Relaxed point defects in Sr2Si5N8 (Pmn21)

Each is one defect in a periodic cell, named by the atoms that it adds and removes. Nearby atoms may have rearranged, and its site needn't be the most stable one. Unless it was free, the lattice is the bulk crystal's, which may come from another functional.

One Si vacancy (N64Si39Sr16, charge -3, atomic moments summing to 0.7 μB), loosely relaxed in r2SCAN:
119
Lattice="0 6.8344 -9.3306 0 6.8344 9.3306 11.4143 6.8344 0" pbc="T T T"
N 5.716 10.733 -8.439
Si 7.133 11.365 -7.612
N 9.929 13.098 -7.426
N 3.074 8.125 -6.083
N 7.178 10.565 -6.033
N 10.005 10.639 -5.971
N 4.393 10.675 -5.977
Sr 0.002 8.632 -5.921
Si 2.959 9.718 -5.553
Si 8.598 9.668 -5.531
Si 5.808 10.904 -4.973
Si 0.001 4.09 -4.946
Sr 2.682 6.091 -4.678
Sr 8.733 12.926 -4.677
N -0.001 5.62 -4.323
N 6.031 12.425 -4.343
N 0 2.788 -3.775
N 5.712 9.63 -3.784
N 2.871 9.728 -3.763
N 8.562 9.685 -3.765
N 0.001 9.689 -3.663
N 7.109 7.323 -2.987
Si 7.137 9.016 -2.969
Si 5.642 6.424 -2.881
Si 0 6.487 -2.866
Si 1.398 9.134 -2.935
Si 4.264 9.13 -2.914
Si 9.976 9.112 -2.9
Si 5.773 13.259 -2.881
Si 10.018 15.97 -2.935
N 1.429 7.429 -2.766
N 9.986 14.265 -2.764
N 4.323 7.48 -2.66
N 7.093 14.313 -2.662
N 0 5.539 -1.41
N 5.675 5.511 -1.421
N 7.098 9.764 -1.352
N 0.002 12.348 -1.395
N 5.742 12.346 -1.421
N 1.452 3.088 -1.335
N 1.439 9.866 -1.29
N 4.25 9.929 -1.327
N 9.964 9.922 -1.334
N 9.976 16.703 -1.29
N 7.165 16.762 -1.327
Sr 2.826 5.961 -1.202
Sr 2.907 12.784 -1.209
Sr 8.588 12.794 -1.203
Si 5.714 10.776 -0.87
Si 0.001 3.976 -0.839
Si 0.001 10.78 -0.849
Si 2.875 2.744 -0.325
Si 2.849 9.596 -0.3
Si 8.54 9.579 -0.325
Si 8.566 16.43 -0.3
Sr -0.001 7.641 -0.066
Sr 5.629 7.634 0.01
Sr 5.786 14.467 0.009
Sr 0 0.756 0.091
N 8.585 8.04 0.302
N 2.916 8.05 0.302
N 2.833 14.875 0.302
N 8.505 14.884 0.302
N 2.919 4.048 0.799
N 8.497 10.882 0.799
N 0.001 3.883 0.919
N 5.7 10.733 0.892
N 0 10.801 0.932
N 2.829 10.842 0.904
N 8.586 17.677 0.904
Si 1.457 4.525 1.735
Si 4.313 4.561 1.732
N 1.439 6.225 1.722
Si 4.282 11.365 1.719
Si 7.102 11.396 1.732
Si 9.959 11.358 1.737
N 9.976 13.058 1.728
N 4.259 6.24 1.849
N 7.114 6.209 1.754
Si 2.841 7.193 1.777
Si 8.507 7.213 1.798
Si 1.417 11.43 1.763
N 4.301 13.043 1.755
N 7.155 13.076 1.844
Si 2.907 14.047 1.798
Si 8.575 14.027 1.777
Si 9.998 18.264 1.764
N 1.485 13.099 1.903
N 1.649 3.769 3.218
N 2.744 8.101 3.235
N 8.339 8.125 3.248
N 9.769 10.602 3.219
N 8.669 14.936 3.236
Sr 0.002 7.781 3.255
N 4.239 10.562 3.296
N 1.411 10.64 3.36
N 7.024 10.678 3.354
Sr 5.669 7.618 3.501
Sr 5.747 14.451 3.502
Si 2.817 9.668 3.799
Si 8.457 9.719 3.778
Si 5.608 10.905 4.358
Sr 2.572 5.866 4.619
Sr 8.851 12.7 4.618
N 0.006 5.956 4.929
N 5.38 12.425 4.988
N 5.704 9.63 5.546
N 2.854 9.686 5.564
N 8.544 9.728 5.568
N 4.306 7.325 6.347
Si 4.278 9.018 6.361
Si 1.44 9.114 6.43
Si 7.151 9.13 6.416
Si 0.002 6.515 6.556
N 1.426 7.457 6.677
N 9.99 14.29 6.679
N 4.317 9.765 7.978
Sr 8.507 12.784 8.12
Si 5.701 10.775 8.46

One interstitial N atom (N65Si40Sr16, charge +1), loosely relaxed in r2SCAN:
121
Lattice="0 6.8344 -9.3306 0 6.8344 9.3306 11.4143 6.8344 0" pbc="T T T"
N 5.737 10.782 -8.417
N 0 6.775 -7.797
Si 7.155 11.386 -7.581
Si 2.725 7.244 -7.532
N 10.124 12.97 -7.368
N 2.75 8.159 -6.093
N 4.296 10.599 -5.998
N 7.131 10.641 -5.979
N 9.998 10.558 -5.981
Sr 5.658 7.716 -5.884
Sr 0 7.864 -5.658
Si 2.835 9.728 -5.528
Si 8.529 9.68 -5.508
Si 0.001 4.073 -4.959
Si 5.706 10.918 -4.965
Sr 2.842 6.032 -4.665
Sr 8.574 12.866 -4.665
N 0.002 5.611 -4.359
N 5.679 12.475 -4.386
N 0 2.825 -3.772
N 5.719 9.663 -3.76
N 8.54 9.739 -3.75
N 2.86 9.772 -3.761
N 0.001 9.763 -3.732
Si 0 6.494 -2.898
Si 5.699 6.452 -2.883
N 4.291 7.434 -2.866
N 1.407 7.465 -2.906
Si 1.442 9.144 -2.935
Si 4.271 9.115 -2.939
Si 7.139 9.09 -2.903
Si 9.967 9.144 -2.939
Si 5.716 13.287 -2.883
N 7.124 14.269 -2.866
N 10.007 14.3 -2.909
Si 9.973 15.979 -2.935
N 7.114 7.414 -2.778
N 0 12.345 -1.477
N 1.444 3.139 -1.357
N 5.649 5.518 -1.437
N -0.001 5.622 -1.424
N 9.97 9.973 -1.357
N 5.766 12.353 -1.438
N 7.135 9.823 -1.281
N 1.441 9.856 -1.317
N 4.282 9.875 -1.332
N 7.133 16.71 -1.332
N 9.975 16.691 -1.317
Sr 2.848 5.962 -1.247
Sr 2.817 12.784 -1.22
Sr 8.567 12.796 -1.248
Si 0 4.062 -0.871
Si 0.001 10.791 -0.892
Si 5.715 10.794 -0.854
Sr 0.001 1.109 -0.404
Si 2.826 2.758 -0.294
Si 2.872 9.56 -0.319
Si 8.589 9.593 -0.294
Si 8.544 16.395 -0.319
Sr 0 7.648 0.031
Sr 5.715 7.617 -0.011
Sr 5.701 14.452 -0.011
N 2.915 8.013 0.282
N 8.739 8.028 0.293
N 8.501 14.849 0.281
N 2.676 14.862 0.292
N 0 3.992 0.889
N 2.864 4.01 0.909
N 0 10.689 0.889
N 2.838 10.806 0.902
N 5.677 10.782 0.913
N 8.55 10.845 0.909
N 8.578 17.641 0.902
Si 1.421 4.588 1.736
Si 4.31 4.554 1.742
Si 1.402 11.248 1.748
Si 4.26 11.386 1.75
Si 7.104 11.389 1.742
Si 9.993 11.422 1.736
Si 10.014 18.082 1.749
N 1.467 6.266 1.833
Si 2.9 7.203 1.789
Si 8.69 7.244 1.799
N 9.947 13.1 1.834
Si 8.515 14.038 1.788
N 4.316 6.231 1.856
N 7.324 6.223 1.863
N 4.092 13.058 1.864
N 7.099 13.066 1.856
N 1.29 12.97 1.961
N 2.92 8.127 3.241
N 8.665 8.159 3.238
N 8.497 14.962 3.24
N 1.421 3.847 3.349
N 1.418 10.558 3.349
N 7.119 10.6 3.332
N 9.994 10.681 3.349
Sr 0.001 7.741 3.421
Sr 5.757 7.715 3.448
N 4.284 10.641 3.351
Si 2.886 9.679 3.823
Si 8.58 9.729 3.803
Si 0.001 4.153 4.359
Si 5.709 10.918 4.365
Sr 2.876 6.045 4.682
Sr 8.538 12.88 4.681
N 0.001 5.716 4.915
N 5.737 12.475 4.944
N 2.874 9.739 5.58
N 5.696 9.664 5.571
N 8.555 9.773 5.57
Si 0 6.478 6.429
Si 1.447 9.144 6.391
Si 4.276 9.091 6.427
Si 7.144 9.116 6.392
N 1.405 7.467 6.542
N 10.01 14.302 6.54
N 4.301 7.415 6.552
N 4.279 9.822 8.05
Sr 8.598 12.784 8.11
Si 5.7 10.794 8.477

One interstitial N atom (N65Si40Sr16, charge +3), loosely relaxed in r2SCAN:
121
Lattice="0 6.8344 -9.3306 0 6.8344 9.3306 11.4143 6.8344 0" pbc="T T T"
N 5.675 10.783 -8.432
Si 7.109 11.376 -7.601
N 9.95 13.076 -7.502
N 2.87 8.127 -6.109
N 4.293 10.609 -5.995
N 7.126 10.567 -6.017
N 10.01 10.665 -5.982
Sr 0.01 7.712 -5.917
Si 2.895 9.67 -5.504
Si 8.592 9.718 -5.54
Si 0.003 4.178 -4.962
Si 5.718 10.899 -4.977
Sr 2.875 6.038 -4.667
Sr 8.563 12.869 -4.665
N 5.713 12.459 -4.404
N 11.4 12.559 -4.382
N 0.004 9.667 -3.784
N 2.872 9.739 -3.755
N 5.698 9.652 -3.771
N 8.554 9.756 -3.781
N 0.005 2.958 -3.712
Si 7.142 9.099 -2.957
Si 5.713 6.441 -2.901
Si 0.005 6.48 -2.864
N 7.126 7.417 -2.885
Si 1.449 9.134 -2.944
Si 4.277 9.085 -2.916
Si 9.968 9.15 -2.94
Si 5.711 13.275 -2.9
Si 9.975 15.973 -2.941
N 4.303 7.409 -2.807
N 1.408 7.463 -2.766
N 7.127 14.236 -2.835
N 10.022 14.304 -2.745
N 5.762 5.508 -1.454
N 5.684 12.342 -1.453
N 0.011 12.429 -1.477
N 0.017 5.519 -1.409
N 1.434 9.939 -1.355
N 9.984 16.784 -1.356
N 1.449 3.001 -1.334
Sr 2.859 5.923 -1.275
N 4.278 9.819 -1.293
N 7.129 9.851 -1.346
N 9.966 9.859 -1.337
Sr 2.834 12.782 -1.257
Sr 8.557 12.76 -1.272
N 7.139 16.636 -1.291
Si 0.006 3.924 -0.93
Si 5.704 10.785 -0.868
Si 0.004 10.884 -0.885
Si 2.885 2.704 -0.347
Sr 0.004 7.941 -0.342
Si 8.538 9.539 -0.348
Si 2.829 9.59 -0.314
Si 8.592 16.424 -0.313
Sr 5.734 7.615 -0.039
Sr 11.401 7.611 0.016
Sr 5.67 14.449 -0.036
N 2.684 8.009 0.264
N 8.522 8.003 0.272
N 2.94 14.838 0.273
N 8.759 14.847 0.268
N 0.003 3.724 0.865
N 2.836 3.963 0.875
N 0.002 10.799 0.878
N 2.863 10.821 0.902
N 5.743 10.783 0.9
N 8.58 10.797 0.876
N 8.554 17.657 0.902
Si 1.395 4.265 1.717
Si 4.261 4.527 1.746
Si 10.024 11.093 1.715
Si 1.42 11.409 1.724
Si 4.309 11.369 1.734
Si 7.157 11.366 1.745
N 11.413 13.49 1.749
Si 9.998 18.236 1.728
N 1.173 6.07 1.759
N 7.102 6.221 1.848
Si 8.526 7.187 1.778
Si 2.77 7.278 1.769
N 10.24 12.901 1.765
N 1.46 13.086 1.796
Si 2.891 14.022 1.777
Si 8.648 14.113 1.768
N 4.043 6.192 1.897
N 4.307 13.047 1.875
N 7.368 13.033 1.878
N 2.648 8.135 3.214
N 8.525 8.127 3.223
N 8.753 14.966 3.218
N 1.43 3.758 3.346
N 4.299 10.55 3.311
N 7.131 10.625 3.34
N 9.994 10.573 3.339
Sr 5.715 7.716 3.449
N 1.417 10.686 3.352
Sr 5.718 14.549 3.448
Sr 0.002 8.019 3.788
Si 2.825 9.718 3.789
Si 8.522 9.67 3.826
Si -0.001 4.085 4.37
Si 5.699 10.899 4.354
Sr 2.924 6.028 4.689
Sr 8.514 12.862 4.693
N 5.672 12.459 4.927
N 11.388 12.487 4.888
N 2.868 9.754 5.549
N 5.725 9.652 5.56
N 8.552 9.739 5.576
Si 0.001 6.486 6.394
N 1.405 7.461 6.361
Si 1.455 9.139 6.386
Si 4.28 9.104 6.377
Si 7.146 9.079 6.411
N 10.02 14.307 6.396
N 4.302 7.424 6.474
N 4.285 9.873 7.979
Sr 8.573 12.779 8.073
Si 5.72 10.785 8.462

One interstitial N atom (N65Si40Sr16, charge -1), loosely relaxed in r2SCAN:
121
Lattice="0 6.8344 -9.3306 0 6.8344 9.3306 11.4143 6.8344 0" pbc="T T T"
N 5.696 10.773 -8.449
N 1.452 6.807 -7.986
Si 2.993 7.425 -7.613
Si 7.103 11.4 -7.604
N 9.936 13.08 -7.568
N 1.354 5.841 -6.857
N 2.996 8.182 -6.07
Sr 0.077 7.658 -5.977
N 4.253 10.719 -6.007
N 7.101 10.664 -5.984
N 9.96 10.653 -5.998
Sr 5.713 7.725 -5.875
Si 2.863 9.743 -5.523
Si 8.537 9.73 -5.53
Si 11.382 10.874 -4.959
Si 5.67 10.97 -4.978
Sr 2.858 6.008 -4.73
Sr 8.62 12.887 -4.668
N 5.595 12.514 -4.363
N 11.327 12.412 -4.334
N 5.676 9.707 -3.779
N 2.841 9.763 -3.757
N 8.544 9.782 -3.759
N 11.392 16.483 -3.789
N 11.384 9.648 -3.721
N 7.135 7.456 -2.969
Si 1.421 9.097 -2.958
Si 7.119 9.133 -2.96
Si 0.014 6.445 -2.882
Si 5.726 6.491 -2.891
N 1.426 7.417 -2.902
Si 4.256 9.146 -2.915
Si 9.943 9.128 -2.912
Si 5.693 13.321 -2.857
N 7.135 14.251 -2.877
Si 9.965 15.93 -2.937
N 10.021 14.257 -2.771
N 4.336 7.479 -2.726
N 0.084 5.531 -1.417
N 5.877 5.586 -1.434
N 5.768 12.374 -1.427
N 11.357 19.177 -1.445
N 1.41 2.96 -1.278
N 1.39 9.844 -1.349
N 4.234 9.919 -1.318
N 7.088 9.858 -1.334
N 9.941 9.919 -1.315
N 7.109 16.672 -1.336
N 9.947 16.706 -1.348
Sr 2.863 5.99 -1.244
Sr 8.553 12.783 -1.246
Sr 2.768 12.935 -1.014
Si 5.674 10.822 -0.85
Si 11.385 17.617 -0.879
Si 0.005 3.969 -0.847
Si 2.924 2.846 -0.336
Si 2.809 9.592 -0.322
Si 8.505 9.609 -0.312
Si 8.546 16.41 -0.318
Sr 11.159 7.702 -0.106
Sr 5.681 7.671 -0.015
Sr 5.789 14.482 -0.004
Sr 11.398 14.475 0.015
N 2.766 8.053 0.305
N 8.492 8.053 0.273
N 8.569 14.858 0.283
N 3.381 15.068 0.284
N 2.816 4.07 0.88
N 2.789 10.822 0.904
N 5.659 10.779 0.919
N 11.388 10.793 0.914
N 8.519 10.862 0.891
N 11.373 17.532 0.883
N 8.534 17.665 0.887
Si 1.394 4.582 1.75
Si 4.28 4.593 1.699
N 4.29 6.266 1.69
Si 7.081 11.414 1.742
Si 9.967 11.408 1.734
Si 9.988 18.237 1.72
N 7.129 6.238 1.835
Si 2.866 7.199 1.787
Si 8.527 7.211 1.765
Si 1.353 11.142 1.842
Si 4.217 11.41 1.753
N 4.23 13.075 1.839
Si 8.556 14.058 1.791
N 1.44 6.255 1.907
N 7.145 13.088 1.867
N 9.96 13.084 1.856
N 8.539 8.142 3.211
N 8.551 15 3.231
N 1.396 3.785 3.339
N 3.008 8.053 3.275
N 7.099 10.643 3.341
N 9.957 10.638 3.327
Sr 5.71 7.705 3.422
N 1.314 10.279 3.366
N 4.223 10.634 3.354
Sr 0.004 7.72 3.467
Si 2.857 9.607 3.843
Si 8.538 9.702 3.791
Si 11.381 10.91 4.349
Si 5.668 10.928 4.353
Sr 8.566 12.872 4.641
Sr 2.852 6.023 4.781
N 11.338 12.464 4.95
N 5.623 12.475 4.961
N 5.699 9.658 5.534
N 2.823 9.699 5.587
N 8.55 9.727 5.556
Si 1.414 9.072 6.423
Si 7.133 9.095 6.378
Si 4.267 9.164 6.42
N 1.39 7.392 6.485
Si 11.378 13.274 6.452
N 9.988 14.284 6.548
N 4.321 7.5 6.643
N 4.231 10.13 7.894
Sr 8.526 12.775 8.086
Si 5.729 10.854 8.446

One interstitial N atom (N65Si40Sr16, charge -3), loosely relaxed in r2SCAN:
121
Lattice="0 6.8344 -9.3306 0 6.8344 9.3306 11.4143 6.8344 0" pbc="T T T"
N 5.735 10.738 -8.407
N 9.988 13.135 -7.654
Si 7.143 11.335 -7.558
N 2.975 8.153 -6.129
N 7.105 10.517 -5.992
N 9.966 10.711 -5.993
Sr 11.374 14.672 -5.994
N 4.276 10.702 -5.937
Si 2.826 9.719 -5.551
Si 8.586 9.685 -5.52
Si 0.007 4.117 -4.989
Si 5.716 10.91 -4.956
Sr 2.713 6.085 -4.67
Sr 8.543 12.837 -4.627
N 0.114 5.723 -4.537
N 5.847 12.454 -4.353
N 2.837 9.661 -3.752
N 5.699 9.664 -3.752
N 8.564 9.738 -3.761
N 11.397 9.697 -3.782
N 0.003 9.683 -3.741
N 4.323 7.377 -2.956
Si 11.274 13.273 -2.984
N 9.917 14.315 -3.037
Si 9.959 15.972 -2.961
Si 5.776 6.462 -2.874
Si 1.409 9.068 -2.899
Si 4.266 9.058 -2.945
Si 9.978 9.113 -2.884
Si 7.151 9.156 -2.905
Si 5.674 13.297 -2.882
N 1.298 7.389 -2.693
N 7.121 7.493 -2.7
N 7.054 14.298 -2.742
N 10.754 12.108 -1.887
N 5.76 5.522 -1.425
N 5.568 12.36 -1.44
N 11.413 19.209 -1.433
N 1.455 3.07 -1.348
N 4.291 9.778 -1.31
N 1.451 9.889 -1.316
N 7.15 9.973 -1.342
Sr 2.842 12.807 -1.259
N 7.163 16.715 -1.309
N 9.993 16.691 -1.329
Sr 3.047 5.917 -1.241
N 9.993 9.671 -1.246
Sr 8.505 12.746 -1.229
Si 0.009 10.804 -0.863
Si 5.677 10.797 -0.863
Si 0.126 4.22 -0.782
Si 2.856 2.762 -0.307
Si 2.85 9.56 -0.28
Si 8.554 9.555 -0.303
Si 8.585 16.4 -0.298
Sr 0.09 0.98 -0.067
N 1.103 5.454 -0.074
Sr 0.088 7.537 -0.065
Sr 5.733 7.651 0.021
Sr 5.769 14.476 -0.011
N 2.779 14.847 0.237
N 2.799 8.03 0.35
N 8.274 8.034 0.343
N 8.53 14.849 0.298
N 0.011 10.794 0.905
N 5.695 10.772 0.904
N 8.546 10.807 0.911
N 2.873 10.858 0.89
N 8.579 17.662 0.901
N 2.928 3.9 0.976
N 11.323 10.492 1.013
Si 1.386 4.734 1.475
Si 4.3 4.555 1.75
N 4.341 6.244 1.72
Si 1.434 11.394 1.743
Si 7.13 11.364 1.737
Si 4.301 11.455 1.723
N 4.322 13.131 1.72
Si 10.009 18.282 1.712
Si 8.534 7.205 1.804
Si 10.008 11.308 1.75
N 10.013 13.013 1.82
Si 8.615 14.002 1.785
Si 2.885 14.064 1.756
Si 2.92 7.215 1.856
N 7.188 13.044 1.887
N 1.506 13.06 1.925
N 7.205 6.153 2.016
N 1.623 6.226 2.353
N 3.141 8.211 3.247
N 8.67 14.959 3.224
N 1.393 3.724 3.339
N 8.611 8.127 3.257
N 1.418 10.565 3.316
N 7.096 10.557 3.312
N 9.949 10.658 3.409
N 4.265 10.811 3.383
Sr 5.715 7.679 3.476
Sr 5.702 14.539 3.458
Sr 11.407 14.545 3.481
Si 2.907 9.747 3.815
Si 8.55 9.696 3.82
Si 0.038 4.073 4.344
Si 5.738 10.95 4.363
Sr 2.738 5.984 4.627
Sr 8.614 12.836 4.663
N 0.025 5.616 4.972
N 5.95 12.48 4.972
N 5.694 9.686 5.562
N 2.853 9.78 5.577
N 8.52 9.786 5.583
N 4.264 7.425 6.418
Si 4.259 9.108 6.389
Si 7.127 9.132 6.422
Si 1.419 9.157 6.409
Si 11.407 13.3 6.439
N 9.99 14.246 6.405
N 1.382 7.469 6.501
N 4.318 9.837 8.012
Sr 8.625 12.842 8.146
Si 5.736 10.792 8.49

One interstitial N atom (N65Si40Sr16, charge +2, atomic moments summing to 0.7 μB), loosely relaxed in r2SCAN:
121
Lattice="0 6.8344 -9.3306 0 6.8344 9.3306 11.4143 6.8344 0" pbc="T T T"
N 5.741 10.789 -8.419
N 0 6.76 -7.591
Si 2.731 7.261 -7.553
Si 7.156 11.384 -7.578
N 10.163 12.935 -7.548
N 2.673 8.142 -6.101
N 4.297 10.572 -6.006
N 7.13 10.639 -5.98
N 9.994 10.58 -5.982
Sr 5.687 7.721 -5.882
Sr 0.001 7.99 -5.528
Si 2.827 9.721 -5.532
Si 8.527 9.684 -5.502
Si 0.001 4.089 -4.958
Si 5.701 10.911 -4.966
Sr 2.884 6.034 -4.647
Sr 8.531 12.87 -4.647
N 0.001 5.643 -4.401
N 5.677 12.472 -4.392
N 0 2.838 -3.774
N 5.722 9.66 -3.761
N 2.864 9.767 -3.768
N 8.545 9.744 -3.747
N 0.001 9.805 -3.698
Si 5.705 6.449 -2.888
Si 0 6.496 -2.913
N 4.293 7.429 -2.869
N 1.4 7.477 -2.935
Si 4.276 9.111 -2.944
Si 7.142 9.091 -2.903
Si 9.971 9.149 -2.932
Si 1.449 9.157 -2.928
Si 5.709 13.284 -2.888
N 7.121 14.264 -2.869
N 10.015 14.313 -2.936
Si 9.967 15.992 -2.927
N 7.117 7.415 -2.791
N 5.657 5.519 -1.44
N 0 5.621 -1.443
N 0 12.353 -1.432
N 5.758 12.354 -1.44
N 1.436 3.135 -1.349
Sr 2.846 5.958 -1.252
N 7.136 9.827 -1.282
N 1.448 9.855 -1.317
N 4.285 9.869 -1.336
N 9.979 9.969 -1.349
Sr 8.569 12.793 -1.252
N 7.13 16.704 -1.336
N 9.967 16.69 -1.316
Sr 2.831 12.783 -1.227
Si 0 4.065 -0.873
Si 0.001 10.776 -0.901
Si 5.713 10.796 -0.857
Sr 0 1.102 -0.343
Si 2.826 2.768 -0.299
Si 2.879 9.551 -0.324
Si 8.588 9.603 -0.299
Si 8.536 16.387 -0.324
Sr 0 7.64 0.04
Sr 5.697 7.621 -0.019
Sr 5.719 14.455 -0.019
N 2.922 8.007 0.28
N 8.744 8.036 0.283
N 8.494 14.842 0.281
N 2.671 14.87 0.283
N 0 3.991 0.89
N 2.863 4.01 0.911
N 0.001 10.606 0.885
N 2.84 10.801 0.898
N 5.674 10.789 0.911
N 8.552 10.845 0.911
N 8.575 17.636 0.898
Si 4.31 4.549 1.743
Si 1.42 4.588 1.739
Si 1.395 11.178 1.729
Si 7.104 11.384 1.743
Si 9.994 11.422 1.74
Si 10.021 18.013 1.73
N 1.465 6.265 1.831
Si 2.897 7.201 1.791
Si 8.683 7.261 1.778
Si 4.258 11.384 1.753
N 1.252 12.935 1.782
N 9.95 13.099 1.833
Si 8.517 14.035 1.791
N 4.313 6.227 1.871
N 7.349 6.221 1.873
N 4.066 13.055 1.873
N 7.102 13.061 1.87
N 2.905 8.133 3.239
N 8.742 8.143 3.229
N 8.51 14.968 3.239
N 1.422 10.58 3.348
N 7.119 10.572 3.324
N 1.416 3.855 3.361
Sr 0.001 7.743 3.421
Sr 5.729 7.721 3.448
N 4.286 10.639 3.351
N 10 10.688 3.361
Si 2.888 9.683 3.828
Si 8.588 9.721 3.798
Si 0.001 4.185 4.377
Si 5.714 10.911 4.364
Sr 2.869 6.05 4.684
Sr 8.545 12.884 4.684
N 0.001 5.74 4.939
N 5.739 12.471 4.939
N 2.869 9.745 5.583
N 5.693 9.661 5.569
N 8.551 9.767 5.563
Si 1.444 9.149 6.399
Si 4.272 9.092 6.427
Si 7.139 9.112 6.387
Si 0 6.491 6.461
N 4.298 7.415 6.539
N 1.402 7.476 6.575
N 10.012 14.311 6.575
N 4.278 9.826 8.049
Sr 8.584 12.783 8.103
Si 5.701 10.796 8.474

One interstitial N atom (N65Si40Sr16, charge -2, atomic moments summing to 0.7 μB), loosely relaxed in r2SCAN:
121
Lattice="0 6.8344 -9.3306 0 6.8344 9.3306 11.4143 6.8344 0" pbc="T T T"
N 5.723 10.752 -8.417
Si 7.138 11.349 -7.571
N 9.997 13.12 -7.624
N 2.948 8.157 -6.123
N 7.107 10.537 -5.998
N 4.267 10.706 -5.959
N 9.972 10.705 -5.988
Sr 11.374 14.639 -5.964
Si 2.824 9.725 -5.555
Si 8.584 9.691 -5.523
Si 0.007 4.104 -4.981
Si 5.71 10.923 -4.969
Sr 2.727 6.07 -4.675
Sr 8.52 12.853 -4.643
N 0.099 5.687 -4.458
N 5.824 12.469 -4.367
N 0 9.665 -3.759
N 2.836 9.687 -3.76
N 5.703 9.681 -3.759
N 8.57 9.749 -3.759
N 11.398 9.685 -3.776
N 4.332 7.391 -2.992
Si 4.269 9.073 -2.957
N 9.927 14.294 -3.004
Si 9.959 15.958 -2.956
Si 5.782 6.469 -2.89
Si 1.415 9.087 -2.904
Si 9.981 9.107 -2.892
Si 7.151 9.163 -2.91
Si 5.673 13.3 -2.884
Si 11.307 13.291 -2.937
N 1.324 7.406 -2.686
N 7.125 7.499 -2.713
N 7.06 14.294 -2.75
N 10.856 12.21 -1.693
N 5.757 5.532 -1.437
N 5.578 12.358 -1.443
N 11.403 19.208 -1.429
N 1.435 2.997 -1.344
Sr 3.122 6.001 -1.255
N 10.018 9.72 -1.26
N 4.293 9.776 -1.313
N 1.451 9.902 -1.324
N 7.158 9.964 -1.338
Sr 2.849 12.8 -1.262
N 7.16 16.723 -1.315
N 9.997 16.681 -1.327
Sr 8.501 12.774 -1.212
Si 0.006 10.803 -0.86
Si 5.682 10.797 -0.865
Si 0.109 4.083 -0.782
Si 2.852 2.752 -0.315
Si 2.848 9.57 -0.286
Si 8.567 9.567 -0.306
Si 8.578 16.402 -0.3
N 1.175 5.366 -0.136
Sr 0.068 0.915 -0.042
Sr 0.126 7.556 -0.029
Sr 5.792 7.659 0.024
Sr 5.749 14.478 -0.006
N 2.767 8.039 0.343
N 8.35 8.03 0.322
N 2.793 14.846 0.252
N 8.511 14.856 0.302
N 2.892 3.936 0.945
N 0.011 10.784 0.906
N 5.693 10.77 0.903
N 8.539 10.811 0.907
N 2.872 10.861 0.89
N 8.577 17.667 0.896
N 11.309 10.51 1.012
Si 1.356 4.687 1.554
Si 4.291 4.571 1.732
N 4.325 6.258 1.697
Si 1.432 11.389 1.745
Si 7.123 11.364 1.74
Si 4.3 11.45 1.727
N 4.316 13.126 1.745
Si 10.009 18.269 1.716
Si 2.906 7.224 1.846
Si 8.552 7.204 1.798
Si 9.986 11.322 1.75
N 10.018 13.024 1.788
Si 8.609 14.01 1.785
Si 2.88 14.06 1.767
N 7.192 13.042 1.897
N 1.498 13.057 1.933
N 7.198 6.175 1.981
N 1.589 6.236 2.307
N 8.622 8.128 3.249
N 3.118 8.204 3.245
N 8.67 14.962 3.229
N 1.384 3.742 3.317
N 7.092 10.546 3.309
N 1.416 10.571 3.322
N 9.936 10.668 3.4
N 4.264 10.796 3.383
Sr 5.704 7.693 3.466
Sr 5.696 14.537 3.462
Sr 11.398 14.545 3.492
Si 2.902 9.743 3.816
Si 8.547 9.693 3.819
Si 0.017 4.071 4.34
Si 5.736 10.945 4.362
Sr 2.735 5.999 4.62
Sr 8.6 12.836 4.663
N 0.001 5.608 4.97
N 5.951 12.476 4.964
N 5.692 9.684 5.563
N 2.847 9.771 5.578
N 8.525 9.77 5.582
N 4.263 7.429 6.433
Si 1.422 9.122 6.397
Si 4.258 9.11 6.39
Si 7.125 9.129 6.419
Si 11.403 13.286 6.439
N 9.992 14.248 6.432
N 1.39 7.437 6.464
N 4.306 9.851 8.009
Sr 8.616 12.818 8.129
Si 5.731 10.8 8.479
